Relaxed structures from a DFT study of an O vacancy holding one H in amorphous Ga-Zn oxide (Ga:Zn = 5:1)

They can include metastable forms and reference structures, such as a clean host or a free molecule. Learned potentials proposed many of the starting structures, and made any amorphous part.

A periodic cell (Ga60HO101Zn12, charge +1), relaxed in r2SCAN:
174
Lattice="12.7669 0 0 0 12.7669 0 0 0 12.7669" pbc="T T T"
O 12.312 12.206 0.03
O 10.947 3.97 0.142
O 0.819 5.238 0.197
Ga 3.67 7.071 0.177
O 5.317 11.481 0.212
O 0.572 2.223 0.349
O 11.984 9.236 0.302
Ga 11.807 1.156 0.371
Ga 7.111 2.193 0.396
Ga 5.856 9.756 0.393
Ga 1.214 8.994 0.559
O 2.742 0.295 0.722
Ga 1.333 11.812 0.663
Zn 11.006 10.951 0.762
O 10.598 6.543 0.885
O 5.86 4.007 0.953
O 4.598 8.56 1.016
O 7.597 9.729 1.078
O 2.87 3.081 1.257
O 8.118 5.937 1.318
Zn 8.283 11.792 1.297
O 3.017 6.106 1.606
Zn 4.405 12.602 1.555
Ga 1.762 1.595 1.726
Ga 11.464 8.018 1.738
O 0.559 7.678 1.813
O 1.725 10.299 1.843
Ga 4.576 3.006 1.903
Ga 11.258 3.61 1.926
O 11.154 1.781 2.031
O 7.897 2.22 2.036
Ga 1.09 5.904 1.976
O 0.704 0.071 2.201
Ga 6.67 5.212 2.205
O 10.098 9.299 2.239
O 5.322 1.391 2.287
O 10.156 11.89 2.532
O 0.017 4.329 2.578
Ga 9.663 6.137 2.583
Ga 8.177 8.873 2.674
Ga 4.893 8.192 2.819
O 9.89 4.348 2.906
O 5.382 6.419 2.853
O 7.238 12.121 2.944
O 4.375 11.367 3.107
Ga 7.032 1.166 3.304
Ga 3.667 5.62 3.34
O 11.246 7.002 3.335
O 6.337 9.185 3.332
Ga 2.772 10.462 3.339
Ga 10.458 0.75 3.412
O 4.315 3.885 3.53
O 1.562 2.07 3.635
O 8.469 7.212 3.553
O 7.016 4.183 3.703
O 1.771 5.523 3.717
Ga 6.054 10.973 3.73
O 3.421 8.767 3.785
Ga 10.273 10.495 3.801
Ga 8.677 3.346 3.885
Ga 0.901 0.321 3.968
O 9.012 1.543 4.199
Ga 0.782 3.731 4.215
O 8.676 9.596 4.453
O 11.927 0.42 4.565
O 1.864 11.617 4.592
O 11.757 9.774 4.69
Ga 11.852 7.893 4.798
Ga 5.538 3.46 4.866
O 6.311 1.73 4.995
O 3.744 6.344 5.108
O 11.97 3.126 5.15
Ga 8.729 7.859 5.354
O 6.589 11.116 5.519
O 9.998 11.532 5.478
O 9.121 4.101 5.559
Ga 1.912 6.136 5.6
O 0.545 7.358 5.686
Zn 3.71 8.389 5.711
O 1.61 4.315 5.873
O 10.444 7.491 5.978
Ga 8.4 10.827 6.04
Ga 12.146 1.413 6.147
O 4.159 2.562 6.217
O 3.772 10.31 6.158
Ga 10.688 3.707 6.345
O 6.112 4.456 6.301
Ga 11.687 10.875 6.32
Zn 5.251 6.115 6.361
O 7.506 6.954 6.361
Ga 2.151 11.132 6.38
O 1.168 1.62 6.701
Zn 7.956 5.051 6.702
Ga 5.608 1.535 6.775
Ga 2.457 2.955 6.815
O 0.739 10.039 6.804
Ga 5.319 10.951 6.835
O 5.099 7.923 7.054
O 8.415 9.281 7.101
O 12.274 12.482 7.108
O 2.528 7.522 7.168
O 10.801 2.066 7.293
H 7.988 11.996 7.527
O 5.177 12.653 7.533
O 10.859 5.004 7.625
Ga 10.97 6.838 7.634
Ga 6.83 8.305 7.636
Ga 0.919 8.373 7.612
O 2.506 12.352 7.694
O 10.906 10.256 7.876
O 6.507 2.293 8.158
Ga 0.909 0.313 8.251
O 6.096 10.088 8.26
Zn 5.963 4.155 8.418
O 4.571 5.581 8.353
O 12.502 7.287 8.395
O 2.45 3.567 8.538
Ga 3.765 7.274 8.552
O 7.917 4.689 8.678
Ga 9.589 9.281 8.788
O 9.665 7.388 8.857
Ga 3.93 12.529 8.943
Ga 11.018 1.482 9.072
Ga 7.538 11.807 9.09
O 7.031 7.445 9.238
O 0.072 1.574 9.323
Zn 8.021 2.444 9.298
Zn 10.991 4.497 9.426
Ga 11.628 11.133 9.404
O 1.478 8.842 9.505
O 0.613 11.616 9.529
Ga 3.438 4.688 9.627
Ga 8.402 6.18 9.663
O 9.928 2.821 9.806
Zn 1.06 3.131 9.788
O 2.519 6.274 9.786
O 8.432 10.343 9.776
O 3.561 10.903 9.776
O 10.595 12.609 9.801
O 3.419 1.13 9.919
O 4.503 8.281 9.898
Ga 5.2 10.017 9.949
O 8.08 0.571 10.039
O 5.93 11.836 10.16
O 5.062 3.852 10.321
O 10.986 9.652 10.257
Ga 1.834 10.462 10.296
O 12.504 4.302 10.533
Ga 1.274 7.33 10.57
Ga 5.976 7.427 10.803
Ga 4.179 2.331 10.98
O 9.855 5.319 11.027
O 2.638 3.486 11.169
Ga 9.347 0.073 11.328
O 7.432 6.192 11.348
O 12.335 7.033 11.291
O 6.311 9.245 11.419
Ga 11.18 8.437 11.54
Ga 9.699 3.276 11.686
Zn 8.418 9.745 11.668
O 7.849 3.258 11.825
Zn 6.179 4.67 11.805
O 9.397 8.096 11.845
Ga 6.09 12.68 11.79
O 4.915 6.32 11.877
Ga 11.949 5.312 12.002
O 10.288 1.48 12.112
O 1.596 10.467 12.103
O 5.41 1.619 12.161
O 2.164 7.829 12.2
O 9.428 11.307 12.41
Ga 8.996 6.387 12.47
O 7.647 0.378 12.7
Ga 1.679 3.665 12.702

A periodic cell (Ga60HO101Zn12, charge +1), relaxed in HSE06:
174
Lattice="12.7669 0 0 0 12.7669 0 0 0 12.7669" pbc="T T T"
O 10.949 3.982 0.137
O 12.311 12.206 0.051
O 0.831 5.216 0.199
Ga 3.684 7.081 0.192
O 5.326 11.48 0.218
O 11.983 9.222 0.302
Ga 11.808 1.156 0.373
O 0.576 2.217 0.354
Ga 7.12 2.181 0.369
Ga 5.864 9.757 0.391
Ga 1.207 8.992 0.568
O 2.734 0.283 0.738
Ga 1.329 11.806 0.672
Zn 11.003 10.943 0.763
O 10.58 6.553 0.898
O 5.845 4.022 0.955
O 4.616 8.561 1.026
O 7.603 9.733 1.073
O 2.873 3.067 1.261
O 8.111 5.928 1.313
Zn 8.278 11.8 1.295
O 3.022 6.115 1.611
Zn 4.405 12.596 1.563
Ga 1.759 1.586 1.731
Ga 11.459 8.015 1.741
O 0.551 7.665 1.807
O 1.727 10.292 1.848
Ga 4.579 3.01 1.904
Ga 11.253 3.616 1.921
O 11.149 1.789 2.024
O 7.865 2.214 2.015
Ga 1.094 5.899 1.972
O 0.705 0.066 2.208
Ga 6.668 5.208 2.205
O 10.107 9.312 2.246
O 5.296 1.394 2.305
O 10.152 11.894 2.549
O 0.006 4.331 2.582
Ga 9.658 6.139 2.574
Ga 8.187 8.887 2.668
Ga 4.909 8.197 2.827
O 9.885 4.352 2.901
O 5.384 6.423 2.858
O 7.225 12.134 2.94
O 4.374 11.366 3.116
Ga 7.013 1.178 3.291
Ga 3.67 5.623 3.339
O 11.235 7.016 3.34
O 6.348 9.201 3.319
Ga 2.776 10.46 3.342
Ga 10.457 0.759 3.406
O 4.329 3.896 3.526
O 8.472 7.225 3.535
O 1.554 2.062 3.632
O 7.023 4.177 3.698
O 1.775 5.504 3.704
Ga 6.055 10.981 3.73
O 3.442 8.777 3.791
Ga 10.277 10.501 3.811
Ga 8.685 3.359 3.901
Ga 0.895 0.315 3.97
O 9.008 1.557 4.172
Ga 0.778 3.72 4.209
O 8.682 9.591 4.455
O 11.924 0.44 4.561
O 1.863 11.615 4.592
O 11.75 9.773 4.706
Ga 11.854 7.894 4.803
Ga 5.542 3.459 4.863
O 6.309 1.734 4.994
O 3.722 6.349 5.104
O 11.976 3.132 5.164
Ga 8.735 7.853 5.334
O 6.591 11.114 5.518
O 9.993 11.521 5.491
O 9.132 4.101 5.57
Ga 1.898 6.126 5.576
O 0.553 7.354 5.671
Zn 3.703 8.396 5.724
O 1.613 4.309 5.859
O 10.442 7.492 5.974
Ga 8.396 10.814 6.038
Ga 12.151 1.418 6.148
O 4.157 2.564 6.217
O 3.775 10.319 6.166
O 6.105 4.465 6.289
Ga 11.68 10.868 6.333
Ga 10.697 3.71 6.356
Zn 5.211 6.103 6.367
O 7.519 6.967 6.352
Ga 2.149 11.129 6.378
O 1.17 1.616 6.7
Zn 7.946 5.062 6.689
Ga 5.602 1.539 6.773
Ga 2.453 2.953 6.81
O 0.742 10.036 6.808
Ga 5.323 10.96 6.834
O 5.103 7.915 7.05
O 8.409 9.29 7.114
O 12.278 12.479 7.091
O 2.529 7.536 7.18
O 10.813 2.068 7.299
H 7.957 12.007 7.531
O 5.158 12.659 7.524
O 10.878 5.01 7.624
Ga 10.963 6.842 7.628
Ga 6.83 8.3 7.63
Ga 0.928 8.38 7.628
O 2.492 12.341 7.699
O 10.904 10.263 7.892
O 6.509 2.299 8.146
Ga 0.895 0.297 8.246
O 4.562 5.579 8.348
O 6.086 10.087 8.255
Zn 5.972 4.161 8.419
O 12.484 7.316 8.38
O 2.449 3.567 8.532
Ga 3.767 7.275 8.553
O 7.917 4.704 8.666
Ga 9.586 9.278 8.787
O 9.658 7.387 8.851
Ga 3.917 12.526 8.935
Ga 11.023 1.478 9.076
Ga 7.543 11.796 9.097
O 7.023 7.445 9.233
O 0.075 1.562 9.315
Zn 8.024 2.418 9.286
Zn 10.972 4.5 9.429
Ga 11.622 11.122 9.424
O 1.476 8.842 9.525
O 0.607 11.602 9.53
Ga 3.433 4.686 9.616
Ga 8.393 6.186 9.659
O 9.928 2.813 9.805
Zn 1.064 3.116 9.787
O 2.527 6.273 9.796
O 8.438 10.338 9.779
O 3.562 10.911 9.789
O 10.61 12.61 9.814
O 3.445 1.128 9.919
O 4.507 8.284 9.889
Ga 5.199 10.019 9.942
O 8.101 0.559 10.027
O 5.939 11.83 10.161
O 5.053 3.863 10.322
O 10.985 9.638 10.263
Ga 1.835 10.465 10.306
O 12.499 4.286 10.521
Ga 1.299 7.336 10.593
Ga 5.979 7.439 10.802
Ga 4.188 2.336 10.973
O 9.847 5.316 11.024
O 2.638 3.472 11.169
Ga 9.354 0.077 11.33
O 7.433 6.199 11.341
O 12.352 7.02 11.295
O 6.304 9.249 11.418
Ga 11.188 8.418 11.538
Ga 9.703 3.28 11.681
Zn 8.437 9.742 11.671
O 7.857 3.259 11.824
Zn 6.171 4.686 11.813
O 9.407 8.087 11.845
Ga 6.081 12.672 11.788
O 4.921 6.344 11.882
Ga 11.977 5.291 11.987
O 10.294 1.484 12.111
O 1.587 10.466 12.111
O 5.418 1.618 12.151
O 2.174 7.833 12.22
O 9.433 11.316 12.411
Ga 8.995 6.382 12.468
O 7.646 0.369 12.678
Ga 1.692 3.647 12.706

A periodic cell (Ga60HO101Zn12, net moment 1 μB), relaxed in r2SCAN:
174
Lattice="12.7669 0 0 0 12.7669 0 0 0 12.7669" pbc="T T T"
O 5.434 11.517 0.135
O 12.278 12.206 0.129
O 10.996 3.9 0.188
O 0.803 5.219 0.21
Ga 3.709 7.038 0.179
O 0.59 2.212 0.334
O 12.005 9.215 0.32
O 7.557 0.509 0.405
Ga 5.888 9.787 0.405
Ga 11.804 1.175 0.464
Ga 7.147 2.303 0.614
Ga 1.224 8.975 0.586
O 2.712 0.288 0.683
Ga 1.303 11.805 0.707
Zn 10.996 10.896 0.82
O 10.594 6.516 0.942
O 5.898 3.979 1.046
O 4.623 8.561 1.003
O 7.613 9.767 1.135
O 2.84 3.116 1.251
O 8.099 6.004 1.357
Zn 8.318 11.821 1.433
Zn 4.404 12.548 1.401
O 3.041 6.086 1.62
Ga 1.78 1.608 1.712
Ga 11.486 7.992 1.75
O 0.579 7.656 1.836
Ga 4.517 3.06 1.926
O 1.699 10.294 1.884
Ga 11.239 3.641 1.986
Ga 1.111 5.879 1.977
O 11.139 1.803 2.126
O 10.157 9.319 2.246
O 0.749 0.103 2.258
O 5.152 1.385 2.277
Ga 6.668 5.271 2.258
O 7.85 2.268 2.381
O 0.009 4.338 2.633
Ga 9.646 6.165 2.632
O 10.156 11.924 2.593
Ga 8.183 8.911 2.702
Ga 4.877 8.215 2.813
O 5.356 6.445 2.874
O 9.869 4.368 2.997
O 4.366 11.345 3.032
O 7.204 12.117 3.084
Ga 6.72 1.097 3.253
Ga 3.669 5.645 3.393
O 11.263 6.984 3.359
O 6.328 9.163 3.359
Ga 2.765 10.466 3.368
Ga 10.534 0.729 3.527
O 1.621 2.118 3.647
O 4.332 3.907 3.574
O 8.509 7.29 3.608
O 1.782 5.542 3.742
O 7.038 4.355 3.822
O 3.413 8.762 3.806
Ga 10.346 10.481 3.811
Ga 5.998 10.928 3.777
Ga 8.613 3.3 3.87
Ga 1.002 0.377 4.024
Ga 0.807 3.748 4.247
O 8.677 9.717 4.427
O 9.267 1.614 4.519
O 12.035 0.446 4.618
O 1.909 11.641 4.639
O 11.841 9.742 4.676
Ga 11.876 7.88 4.809
O 6.343 1.778 4.948
Ga 5.581 3.554 4.919
O 11.995 3.153 5.237
O 3.752 6.311 5.188
Ga 8.742 8.039 5.403
O 10.154 11.521 5.433
O 6.511 11.059 5.545
Ga 1.919 6.138 5.65
O 8.994 3.899 5.706
O 0.531 7.321 5.743
Zn 3.746 8.368 5.736
O 1.636 4.31 5.897
O 10.447 7.553 5.996
Ga 8.414 11.07 6.021
Ga 12.148 1.422 6.203
O 4.179 2.548 6.211
O 3.755 10.296 6.173
Ga 11.739 10.871 6.329
Zn 8.588 1.629 6.436
Ga 10.685 3.77 6.355
O 6.112 4.419 6.441
O 7.551 7.079 6.379
Ga 2.169 11.148 6.439
Zn 7.918 5.197 6.635
Zn 5.14 6.012 6.615
H 8.27 12.618 6.647
Ga 5.587 1.472 6.713
O 1.193 1.606 6.685
Ga 2.483 2.939 6.824
O 0.742 10.054 6.845
Ga 5.286 10.952 6.886
O 5.088 7.913 7.071
O 8.392 9.45 7.066
O 10.611 2.013 7.247
O 2.518 7.541 7.22
O 12.255 12.505 7.182
O 5.077 12.67 7.514
O 7.058 2.037 7.642
O 10.946 5.039 7.62
Ga 10.967 6.885 7.644
Ga 6.794 8.387 7.622
Ga 0.914 8.384 7.665
O 2.498 12.339 7.777
O 10.92 10.264 7.884
Ga 0.918 0.326 8.301
O 6.004 10.065 8.309
O 12.479 7.32 8.441
O 2.512 3.601 8.526
O 4.644 5.71 8.509
Zn 6.562 3.669 8.609
O 8.068 4.866 8.581
Ga 3.712 7.313 8.649
Ga 9.526 9.368 8.756
O 9.671 7.48 8.854
Ga 10.968 1.558 9.107
Ga 3.981 12.5 9.073
O 0.044 1.673 9.23
Ga 7.45 11.879 9.18
O 7.024 7.578 9.252
Ga 11.6 11.172 9.391
Zn 10.961 4.546 9.462
Ga 3.574 4.679 9.611
Ga 8.37 6.323 9.602
O 1.453 8.826 9.559
O 0.569 11.667 9.613
Zn 1.064 3.245 9.706
O 2.509 6.228 9.833
O 8.382 10.353 9.803
O 3.476 10.86 9.801
O 10.524 12.651 9.771
O 3.408 1.197 9.878
O 10.046 2.89 9.907
O 4.459 8.296 10.008
Ga 5.153 10.038 10.023
O 5.716 11.91 10.149
O 5.264 3.724 10.182
O 10.944 9.742 10.312
Ga 1.773 10.458 10.339
O 12.573 4.389 10.52
O 7.867 0.303 10.6
Ga 1.28 7.292 10.62
Ga 5.972 7.43 10.81
Ga 4.253 2.307 10.983
O 9.988 5.36 11.14
O 2.8 3.561 11.186
O 7.485 6.208 11.304
O 12.345 7.058 11.341
Ga 9.482 0.001 11.381
O 6.329 9.243 11.446
Ga 11.191 8.466 11.528
Ga 9.717 3.236 11.709
Zn 8.434 9.755 11.678
Ga 6.343 0.03 11.783
Zn 6.295 4.621 11.772
O 4.971 6.254 11.897
O 9.42 8.114 11.9
Ga 11.901 5.31 12.01
O 1.569 10.46 12.148
O 10.293 1.439 12.195
O 5.464 1.664 12.186
O 7.944 3.421 12.164
O 2.196 7.814 12.236
Ga 9.019 6.386 12.486
O 9.412 11.303 12.507
Ga 1.681 3.669 12.632

A periodic cell (Ga60HO101Zn12, net moment 1 μB), relaxed in HSE06:
174
Lattice="12.7669 0 0 0 12.7669 0 0 0 12.7669" pbc="T T T"
O 5.454 11.521 0.142
O 12.281 12.21 0.149
O 11.016 3.892 0.196
O 0.812 5.203 0.217
Ga 3.726 7.052 0.195
O 0.598 2.204 0.338
O 12.005 9.205 0.322
O 7.564 0.518 0.394
Ga 5.9 9.79 0.402
Ga 11.807 1.178 0.466
Ga 7.157 2.307 0.61
Ga 1.22 8.976 0.597
O 2.71 0.276 0.699
Ga 1.303 11.801 0.715
Zn 10.996 10.893 0.821
O 5.901 3.981 1.044
O 10.585 6.524 0.953
O 4.642 8.568 1.013
O 7.622 9.765 1.129
O 2.847 3.102 1.25
O 8.097 5.996 1.345
Zn 8.319 11.834 1.433
Zn 4.41 12.544 1.405
O 3.048 6.094 1.623
Ga 1.782 1.599 1.716
O 0.574 7.648 1.833
Ga 11.483 7.991 1.754
Ga 4.524 3.062 1.92
O 1.706 10.291 1.889
Ga 11.243 3.64 1.99
Ga 1.116 5.878 1.975
O 11.141 1.803 2.127
O 0.754 0.098 2.264
O 5.159 1.391 2.265
Ga 6.67 5.273 2.254
O 10.166 9.331 2.253
O 7.846 2.272 2.378
O 0.005 4.339 2.645
Ga 9.646 6.166 2.622
O 10.152 11.927 2.61
Ga 8.195 8.922 2.697
Ga 4.892 8.22 2.82
O 5.358 6.448 2.872
O 9.868 4.371 2.985
O 4.368 11.352 3.044
O 7.195 12.126 3.079
Ga 6.718 1.104 3.246
O 6.338 9.178 3.344
Ga 3.673 5.646 3.389
O 11.254 6.999 3.364
Ga 2.772 10.47 3.371
Ga 10.535 0.735 3.527
O 1.616 2.107 3.646
O 4.345 3.914 3.563
O 8.51 7.295 3.587
O 1.79 5.527 3.727
O 7.043 4.35 3.809
O 3.434 8.775 3.807
Ga 10.347 10.484 3.822
Ga 6.001 10.934 3.777
Ga 8.619 3.306 3.864
Ga 0.995 0.37 4.025
Ga 0.802 3.732 4.244
O 8.682 9.706 4.431
O 9.265 1.622 4.513
O 12.033 0.46 4.618
O 1.907 11.64 4.641
O 11.832 9.741 4.693
Ga 11.877 7.88 4.815
O 6.325 1.775 4.937
Ga 5.586 3.55 4.905
O 3.73 6.319 5.181
O 12 3.156 5.254
Ga 8.745 8.025 5.382
O 10.147 11.508 5.445
O 6.511 11.057 5.544
Ga 1.905 6.127 5.619
O 9.008 3.914 5.692
O 0.538 7.316 5.729
Zn 3.73 8.376 5.747
O 1.639 4.303 5.881
O 10.443 7.55 5.99
Ga 8.41 11.058 6.028
Ga 12.151 1.426 6.207
O 4.172 2.548 6.212
O 3.752 10.307 6.175
Ga 11.73 10.865 6.344
Zn 8.592 1.616 6.433
Ga 10.683 3.77 6.36
O 6.099 4.428 6.416
O 7.561 7.087 6.373
Ga 2.163 11.146 6.439
Zn 7.901 5.192 6.617
Zn 5.111 6.008 6.607
Ga 5.575 1.471 6.702
O 1.191 1.604 6.69
H 8.259 12.603 6.66
Ga 2.478 2.936 6.821
O 0.739 10.053 6.851
Ga 5.284 10.961 6.882
O 5.09 7.91 7.057
O 8.383 9.454 7.077
O 2.516 7.562 7.233
O 12.255 12.504 7.17
O 10.613 2.013 7.251
O 5.059 12.674 7.506
O 7.045 2.037 7.623
O 10.943 5.04 7.623
Ga 10.953 6.883 7.637
Ga 6.787 8.391 7.607
Ga 0.917 8.391 7.683
O 2.484 12.327 7.785
O 10.909 10.276 7.901
Ga 0.903 0.308 8.3
O 5.986 10.064 8.301
O 12.454 7.347 8.422
O 2.505 3.601 8.521
O 4.621 5.709 8.495
Zn 6.57 3.656 8.612
O 8.057 4.871 8.568
Ga 3.71 7.313 8.649
O 9.656 7.477 8.847
Ga 9.519 9.365 8.755
Ga 10.967 1.555 9.111
Ga 3.974 12.498 9.072
O 0.04 1.657 9.227
O 6.999 7.583 9.24
Ga 7.444 11.863 9.189
Ga 11.584 11.166 9.414
Zn 10.963 4.547 9.468
Ga 3.563 4.678 9.599
Ga 8.337 6.337 9.57
O 1.443 8.826 9.58
O 0.554 11.654 9.615
Zn 1.068 3.22 9.71
O 2.516 6.231 9.848
O 8.381 10.343 9.808
O 3.47 10.868 9.819
O 10.524 12.655 9.785
O 3.429 1.2 9.874
O 10.055 2.887 9.915
O 4.457 8.298 10
Ga 5.145 10.039 10.017
O 5.712 11.905 10.149
O 5.258 3.736 10.179
O 10.941 9.728 10.318
Ga 1.768 10.461 10.348
O 12.58 4.376 10.518
O 7.863 0.29 10.6
Ga 1.304 7.298 10.647
Ga 5.97 7.444 10.811
Ga 4.26 2.314 10.975
O 2.797 3.551 11.185
O 10.014 5.344 11.168
O 7.498 6.213 11.282
O 12.364 7.05 11.347
Ga 9.474 0.014 11.39
O 6.318 9.247 11.443
Ga 11.202 8.45 11.529
Ga 9.73 3.246 11.716
Zn 8.457 9.753 11.683
Ga 6.343 0.035 11.78
Zn 6.304 4.631 11.771
O 4.991 6.279 11.913
O 9.434 8.105 11.902
Ga 11.918 5.293 12.003
O 10.299 1.443 12.196
O 5.473 1.671 12.17
O 7.956 3.424 12.168
O 1.559 10.459 12.156
O 2.209 7.821 12.257
Ga 9.026 6.38 12.478
O 9.418 11.313 12.508
Ga 1.691 3.658 12.639

A periodic cell (Ga60HO101Zn12, charge -1), relaxed in r2SCAN:
174
Lattice="12.7669 0 0 0 12.7669 0 0 0 12.7669" pbc="T T T"
O 7.69 0.429 0.089
O 10.994 3.929 0.088
O 0.822 5.202 0.089
O 5.46 11.529 0.097
O 12.28 12.144 0.145
Ga 3.69 7.069 0.172
O 0.603 2.149 0.319
O 12.018 9.191 0.295
Ga 11.807 1.123 0.408
Ga 5.859 9.783 0.378
Ga 7.108 2.199 0.517
Ga 1.22 8.972 0.57
Ga 1.326 11.78 0.726
O 2.77 0.234 0.761
O 10.579 6.538 0.945
Zn 10.973 10.868 0.893
O 5.843 4.008 0.988
O 4.58 8.591 1.009
O 7.594 9.705 1.087
O 2.881 3.055 1.221
O 8.089 5.964 1.332
Zn 8.282 11.789 1.354
Zn 4.52 12.576 1.458
O 3.014 6.07 1.575
Ga 1.796 1.564 1.718
O 0.575 7.644 1.803
Ga 11.476 8.011 1.762
Ga 4.564 3.01 1.921
Ga 11.267 3.635 1.881
Ga 1.094 5.873 1.891
O 1.72 10.27 1.887
O 11.192 1.804 2.062
O 5.373 1.404 2.231
O 7.915 2.271 2.173
Ga 6.65 5.241 2.21
O 10.174 9.362 2.226
O 0.739 0.071 2.258
O 0.065 4.32 2.476
Ga 9.66 6.164 2.623
O 10.127 11.941 2.633
Ga 8.206 8.869 2.672
O 5.343 6.438 2.836
Ga 4.884 8.223 2.815
O 9.901 4.362 2.86
O 7.235 12.128 2.978
O 4.44 11.348 3.065
Ga 3.651 5.627 3.335
O 6.33 9.169 3.347
Ga 7.037 1.148 3.362
O 11.264 7.035 3.379
Ga 2.817 10.494 3.351
Ga 10.489 0.805 3.462
O 4.299 3.887 3.543
O 1.62 2.1 3.61
O 8.486 7.232 3.579
O 7.001 4.238 3.721
O 1.754 5.532 3.693
Ga 8.667 3.354 3.824
O 3.416 8.776 3.798
Ga 6.112 10.946 3.8
Ga 10.163 10.585 3.932
Ga 0.95 0.369 4.023
Ga 0.832 3.771 4.146
O 9.068 1.584 4.289
O 8.63 9.639 4.359
O 11.962 0.447 4.608
O 1.921 11.654 4.616
Ga 11.829 7.986 4.823
O 11.702 9.87 4.753
Ga 5.557 3.485 4.872
O 6.3 1.735 5.003
O 12.005 3.194 5.001
O 3.724 6.331 5.109
Ga 8.71 8.048 5.4
O 9.149 4.187 5.468
Ga 1.884 6.16 5.597
O 6.601 11.153 5.578
O 9.897 11.551 5.636
O 0.556 7.427 5.656
Zn 3.714 8.369 5.722
O 1.605 4.332 5.864
O 10.432 7.596 6.005
Ga 12.213 1.511 6.136
O 4.166 2.595 6.193
Ga 10.756 3.851 6.196
O 3.744 10.283 6.177
O 6.155 4.437 6.322
O 7.494 7.019 6.311
Zn 5.206 6.04 6.394
Ga 11.609 10.941 6.395
Ga 2.149 11.15 6.409
O 1.248 1.552 6.571
Zn 7.992 5.139 6.629
Ga 8.338 11.204 6.61
Ga 5.568 1.528 6.776
Ga 2.454 2.948 6.774
O 0.712 10.089 6.844
Ga 5.296 10.95 6.83
O 5.067 7.847 7.066
O 8.407 9.303 7.107
O 2.507 7.501 7.181
O 12.171 12.565 7.177
O 11.082 2.378 7.287
O 10.848 5.088 7.546
O 5.064 12.657 7.477
Ga 10.962 6.899 7.64
Ga 6.809 8.29 7.62
Ga 0.924 8.409 7.619
O 2.463 12.32 7.778
O 10.889 10.274 7.961
H 9.319 1.002 8.068
O 6.487 2.238 8.176
O 6.004 10 8.234
Ga 0.855 0.252 8.309
O 4.565 5.515 8.351
O 12.507 7.319 8.382
O 2.421 3.509 8.512
Zn 6.093 4.137 8.496
O 7.967 4.782 8.579
Ga 3.768 7.222 8.555
Ga 9.548 9.27 8.818
Ga 10.844 1.369 8.909
Zn 8.199 1.91 8.902
O 9.678 7.401 8.892
Ga 7.555 11.719 8.973
Ga 3.971 12.48 9.012
O 7.023 7.445 9.233
O 12.728 1.514 9.291
Zn 10.927 4.333 9.272
O 1.478 8.816 9.528
Ga 11.593 11.096 9.524
Ga 3.424 4.619 9.604
O 0.578 11.571 9.594
Zn 1.007 3.041 9.729
Ga 8.417 6.192 9.651
O 9.877 2.77 9.841
O 2.519 6.221 9.788
O 8.372 10.267 9.83
O 3.527 10.846 9.802
O 3.421 1.111 9.928
O 4.484 8.225 9.916
O 10.594 12.564 9.949
Ga 5.178 9.975 9.953
O 5.84 11.823 10.035
O 7.923 0.373 10.287
O 5.073 3.841 10.325
O 10.943 9.609 10.319
Ga 1.82 10.428 10.335
O 12.48 4.289 10.374
Ga 1.284 7.291 10.571
Ga 5.987 7.4 10.806
Ga 4.216 2.299 10.979
O 9.893 5.317 11.049
O 2.636 3.432 11.132
O 7.451 6.167 11.325
O 12.341 7 11.271
Ga 9.388 0.027 11.424
O 6.289 9.215 11.419
Ga 11.174 8.379 11.576
Ga 6.319 12.74 11.621
Ga 9.675 3.24 11.673
Zn 8.429 9.714 11.718
Zn 6.228 4.626 11.816
Ga 11.931 5.243 11.855
O 4.956 6.302 11.918
O 9.392 8.058 11.894
O 5.486 1.602 12.112
O 7.878 3.342 12.051
O 1.609 10.456 12.145
O 10.278 1.459 12.187
O 2.175 7.813 12.198
Ga 9.003 6.336 12.489
O 9.421 11.268 12.496
Ga 1.675 3.618 12.66
